Relaxed structures: Im-3m V(110) on I41/a CaMoO4(001)

9 cells of V(110) on 2 of CaMoO4(001), with [1-12] along [110]; the film is strained by +1.0% and −4.8% in the plane and +3.0% along its normal. The learned potential PET-MAD placed the film on the substrate, for up to three pairs of terminations. DFT then relaxed up to 6 Å on each side of the interface, with the rest of the substrate held and the rest of the film rigid, and the same atoms of each slab alone.

The interface (Ca14Mo14O56V54), relaxed in r2SCAN+rVV10:
138
Lattice="5.2092 5.2092 0 -5.2092 5.2092 0 0 0 44.8" pbc="T T F"
O -0.882 1.164 6.816
O 0.876 4.057 6.814
O -0.882 6.373 6.816
O 0.876 9.266 6.814
Mo -0.004 0.004 7.789
Ca 2.602 2.605 7.842
Mo -0.004 5.213 7.789
Ca 2.602 7.814 7.842
O -1.286 4.317 8.692
O 3.923 4.317 8.692
O -3.926 6.103 8.693
O 1.283 6.103 8.693
O -1.254 1.758 9.628
O 1.255 3.451 9.631
O -1.254 6.967 9.628
O 1.255 8.66 9.631
Mo 0 2.604 10.57
Ca -2.607 5.21 10.566
Ca 2.603 5.21 10.566
Mo 0 7.814 10.57
O 0.802 1.357 11.542
O -0.803 3.852 11.542
O 0.802 6.566 11.542
O -0.803 9.061 11.542
O -3.404 3.867 12.451
O 1.805 3.866 12.451
O -1.805 6.552 12.451
O 3.404 6.552 12.451
Ca 0 0 13.419
Mo -2.605 2.605 13.419
Mo 2.605 2.605 13.419
Ca 0 5.209 13.419
O 1.343 1.805 14.387
O -1.343 3.404 14.387
O 1.343 7.015 14.387
O -1.343 8.613 14.387
O -3.866 4.41 15.278
O 1.343 4.41 15.278
O -1.343 6.008 15.278
O 3.866 6.008 15.278
Ca 0 2.605 16.246
Mo -2.605 5.209 16.246
Mo 2.605 5.209 16.246
Ca 0 7.814 16.246
O -1.805 3.947 17.214
O 3.404 3.947 17.214
O -3.404 6.471 17.214
O 1.805 6.471 17.214
O -0.799 1.262 18.104
O 0.799 3.947 18.104
O -0.799 6.471 18.104
O 0.799 9.156 18.104
Mo 0 0 19.072
Ca -2.605 2.605 19.072
Ca 2.605 2.605 19.072
Mo 0 5.209 19.072
O -1.262 4.41 20.04
O 3.947 4.41 20.04
O -3.947 6.008 20.04
O 1.262 6.008 20.04
O -1.269 7.007 20.865
O 1.338 8.64 20.929
O -1.219 1.711 21.003
O 1.254 3.397 21.022
Ca -2.591 5.278 21.791
Mo 0.023 7.81 21.8
Mo -0.023 2.6 21.967
Ca 2.622 5.208 22.011
O -1.007 3.834 22.781
O 0.855 6.629 22.824
O -0.687 9.087 22.811
O 0.884 1.452 23.1
O -1.773 6.467 23.649
O 1.764 3.932 23.897
O 3.341 6.447 24.006
Ca -0.095 5.133 24.382
Ca 5.035 5.162 24.63
Mo -2.852 7.547 24.585
O -3.572 3.836 25.295
Mo 2.233 7.211 25.252
O -1.56 8.598 25.849
O 1.086 1.799 25.983
O 0.331 6.674 26.018
O -0.666 3.948 26.2
V -3.063 4.197 27.144
V -2.478 7.273 27.175
V -0.065 8.244 27.172
V -1.396 2.487 27.307
V 0.91 3.635 27.337
V 3.35 4.776 27.254
V -0.777 5.512 27.365
V 0.415 0.775 27.486
V 1.645 6.379 27.499
V 3.009 3.39 29.416
V -2.768 5.69 29.404
V 0.131 9.698 29.44
V 0.702 2.21 29.461
V -1.088 3.951 29.474
V 1.238 5.07 29.501
V 3.602 6.229 29.499
V -0.498 6.876 29.452
V 1.868 7.994 29.467
V 0.406 0.762 31.623
V 0.97 3.654 31.644
V -3.07 4.226 31.628
V 3.286 4.815 31.635
V -0.795 5.396 31.63
V 1.535 6.54 31.642
V -2.495 7.144 31.624
V -0.171 8.29 31.606
V -1.356 2.491 31.667
V 0.678 2.196 33.828
V 2.994 3.354 33.828
V -1.058 3.933 33.828
V 1.257 5.09 33.828
V -2.794 5.669 33.828
V 3.572 6.248 33.828
V -0.479 6.827 33.828
V 1.836 7.984 33.828
V 0.1 9.721 33.828
V 0.387 0.747 36
V -1.349 2.483 36
V 0.966 3.641 36
V -3.086 4.22 36
V 3.281 4.799 36
V -0.771 5.377 36
V 1.545 6.535 36
V -2.507 7.114 36
V -0.192 8.271 36
V 0.675 2.193 38.034
V 2.99 3.351 38.034
V -1.062 3.929 38.034
V 1.253 5.087 38.034
V -2.798 5.666 38.034
V 3.569 6.245 38.034
V -0.483 6.823 38.034
V 1.832 7.981 38.034
V 0.096 9.717 38.034

The strained slab of Im-3m V(110) alone (V54), relaxed in r2SCAN+rVV10:
54
Lattice="5.2092 5.2092 0 -5.2092 5.2092 0 0 0 24" pbc="T T F"
V 0.444 0.752 6.673
V -1.294 2.491 6.671
V 1.024 3.646 6.673
V -3.027 4.224 6.671
V 3.339 4.804 6.671
V -0.714 5.384 6.671
V 1.604 6.54 6.672
V -2.449 7.119 6.671
V -0.136 8.278 6.672
V 0.734 2.2 8.716
V 3.049 3.358 8.716
V -1.003 3.937 8.716
V 1.313 5.094 8.716
V -2.739 5.673 8.716
V 3.628 6.252 8.716
V -0.424 6.83 8.716
V 1.891 7.988 8.716
V 0.155 9.725 8.716
V 0.444 0.754 10.877
V -1.292 2.49 10.877
V 1.023 3.648 10.877
V -3.029 4.227 10.877
V 3.338 4.806 10.877
V -0.713 5.385 10.877
V 1.602 6.542 10.877
V -2.45 7.121 10.877
V -0.135 8.279 10.877
V 0.732 2.203 13.076
V 3.048 3.361 13.076
V -1.004 3.94 13.076
V 1.311 5.097 13.076
V -2.74 5.676 13.076
V 3.626 6.255 13.076
V -0.425 6.833 13.076
V 1.89 7.991 13.076
V 0.154 9.727 13.076
V 0.441 0.754 15.247
V -1.295 2.49 15.247
V 1.02 3.648 15.247
V -3.032 4.226 15.247
V 3.335 4.805 15.247
V -0.716 5.384 15.247
V 1.599 6.542 15.247
V -2.453 7.12 15.247
V -0.138 8.278 15.247
V 0.729 2.2 17.282
V 3.044 3.357 17.282
V -1.008 3.936 17.282
V 1.308 5.094 17.282
V -2.744 5.673 17.282
V 3.623 6.251 17.282
V -0.429 6.83 17.282
V 1.886 7.988 17.282
V 0.15 9.724 17.282
